Relaxed structures from a DFT study of interstitial O in amorphous In-Ga-Zn oxide (In:Ga:Zn = 10:1:1)

They can include metastable forms and reference structures, such as a clean host or a free molecule. Learned potentials proposed many of the starting structures, and made any amorphous part.

A periodic cell (Ga6In60O106Zn6, charge -2), relaxed in HSE06:
178
Lattice="13.3499 0 0 0 13.3499 0 0 0 13.3499" pbc="T T T"
O 3.588 3.537 0.225
O 7.333 3.743 0.162
O 11.674 11.172 0.23
In 10.354 12.874 0.259
O 9.598 5.964 0.397
Zn 0.555 0.504 0.664
In 7.549 1.607 0.663
O 0.348 4.071 0.677
O 6.191 9.832 0.774
O 0.82 9.128 0.939
In 4.011 1.485 1.014
In 12.129 2.713 1.035
In 2.168 5.078 1.039
O 4.008 12.609 1.142
O 1.408 12.192 1.236
In 12.725 7.551 1.298
Zn 13.317 10.906 1.439
O 5.625 5.46 1.474
In 10.335 9.675 1.494
O 8.647 10.673 1.621
O 3.878 7.901 1.673
In 5.739 11.704 1.798
O 7.206 13.216 1.873
Ga 9.665 6.329 2.186
O 13.197 1.39 2.316
O 5.426 2.407 2.302
O 1.108 6.675 2.311
O 9.11 8.064 2.286
O 10.242 13.196 2.277
In 6.915 4.226 2.424
O 10.946 3.461 2.527
In 7.306 9.056 2.484
In 2.103 8.648 2.557
O 11.924 9.109 2.615
O 7.985 2.388 2.668
O 11.482 6.381 2.698
O 2.872 1.465 2.808
O 3.175 4.917 2.92
In 4.713 6.515 3.045
In 2.866 12.472 3.079
O 12.865 11.814 3.196
In 8.695 12.079 3.154
O 8.576 5.321 3.279
O 3.049 10.348 3.447
In 11.894 0.225 3.502
O 6.794 10.794 3.478
In 6.461 1.036 3.606
O 6.457 7.507 3.567
O 0.657 3.95 3.68
O 4.987 12.776 3.651
In 4.087 3.166 3.768
In 12.11 4.665 3.836
In 9.608 2.694 3.909
In 1.227 2.005 3.958
O 5.633 4.64 4.169
In 1.715 5.788 4.22
Zn 12.377 7.662 4.156
O 3.177 7.588 4.262
O 0.563 8.966 4.363
In 12.057 10.398 4.393
O 9.985 10.899 4.407
O 10.44 0.981 4.816
O 7.76 13.112 4.779
In 7.901 6.673 4.879
Ga 3.407 9.296 4.974
O 2.326 13.108 5.049
O 13.128 1.087 5.135
O 13.067 6.102 5.098
O 5.418 1.995 5.162
In 6.027 11.734 5.221
O 11.047 3.666 5.329
O 2.789 2.56 5.382
O 8.236 3.149 5.433
O 7.944 8.629 5.613
O 11.664 8.676 5.723
O 9.81 6.3 5.827
O 4.887 10.031 5.814
Zn 3.922 0.883 6.011
In 6.327 3.712 5.988
O 2.206 5.311 6.147
In 9.136 10.273 6.197
In 9.203 0.331 6.347
O 12.852 11.198 6.253
In 0.73 12.87 6.328
O 7.126 5.606 6.524
In 0.42 9.195 6.498
O 2.433 9.704 6.49
In 11.916 2.125 6.622
In 9.473 4.301 6.606
O 4.873 12.66 6.711
Ga 10.673 7.566 6.822
In 6.346 8.91 6.899
O 7.191 10.923 6.939
In 0.348 5.616 7.088
In 2.918 3.646 7.173
O 4.707 7.633 7.156
O 10.047 11.912 7.204
O 9.97 2.098 7.451
O 13.152 3.614 7.483
In 3.624 11.122 7.461
O 4.925 4.123 7.554
O 7.696 0.434 7.676
O 12.711 0.443 7.697
O 1.065 7.526 7.685
O 9.887 8.985 7.736
O 3.777 1.755 8.034
O 11.901 6.704 7.954
In 5.665 6.013 8.051
O 1.926 12.277 8.076
In 11.691 11.355 8.29
In 2.989 7.882 8.443
O 9.489 4.927 8.504
O 13.134 9.777 8.508
In 6.581 12.335 8.54
O 7.208 3.205 8.688
O 2.051 4.626 8.799
O 7.085 8.356 8.788
In 8.54 1.628 9.159
O 2.98 9.829 9.219
O 4.651 11.924 9.228
In 5.283 2.64 9.339
In 3.038 0.212 9.355
Ga 13.096 0.617 9.51
In 0.434 3.446 9.509
In 8.824 9.375 9.478
In 10.868 5.857 9.632
O 4.295 6.756 9.647
In 13.108 7.913 9.558
Ga 8.17 4.502 9.727
O 1.397 1.447 9.802
O 6.779 5.652 9.78
In 1.16 10.889 9.84
O 7.736 11.165 9.933
O 12.843 12.207 9.923
O 6.602 0.817 10.037
O 12.246 2.12 10.124
O 10.553 10.607 10.089
O 9.957 0.486 10.163
O 12.637 5.121 10.234
O 1.61 7.305 10.327
O 11.155 7.777 10.488
In 6.358 7.511 10.603
Zn 9.319 12.147 10.583
In 2.865 5.544 10.651
O 4.132 1.23 10.799
O 8.944 3.111 10.802
In 4.163 10.633 10.911
O 4.428 3.944 10.951
O 9.275 5.682 11.068
O 2.5 12.012 11.095
O 0.211 9.511 11.205
O 1.438 3.991 11.357
O 8.311 8.659 11.438
O 5.685 9.307 11.407
Ga 5.641 0.343 11.525
In 10.753 1.862 11.514
In 2.819 2.55 11.788
In 11.65 10.034 11.775
O 5.593 11.942 12.023
In 13.033 4.882 12.244
In 9.759 7.376 12.178
In 7.252 10.567 12.17
In 1.548 8.138 12.344
O 5.747 6.699 12.398
O 3.174 9.435 12.414
O 9.015 11.702 12.442
O 11.225 3.666 12.66
In 9.162 4.234 12.654
O 2.743 6.264 12.732
O 13.216 6.838 12.806
In 5.305 4.716 12.909
O 5.737 1.345 13.047
Zn 2.628 12.331 13.036
O 2.266 1.044 13.118
O 9.378 1.37 13.121
O 12.081 0.91 13.152
In 4.759 8.347 13.246
O 11.044 8.58 13.23
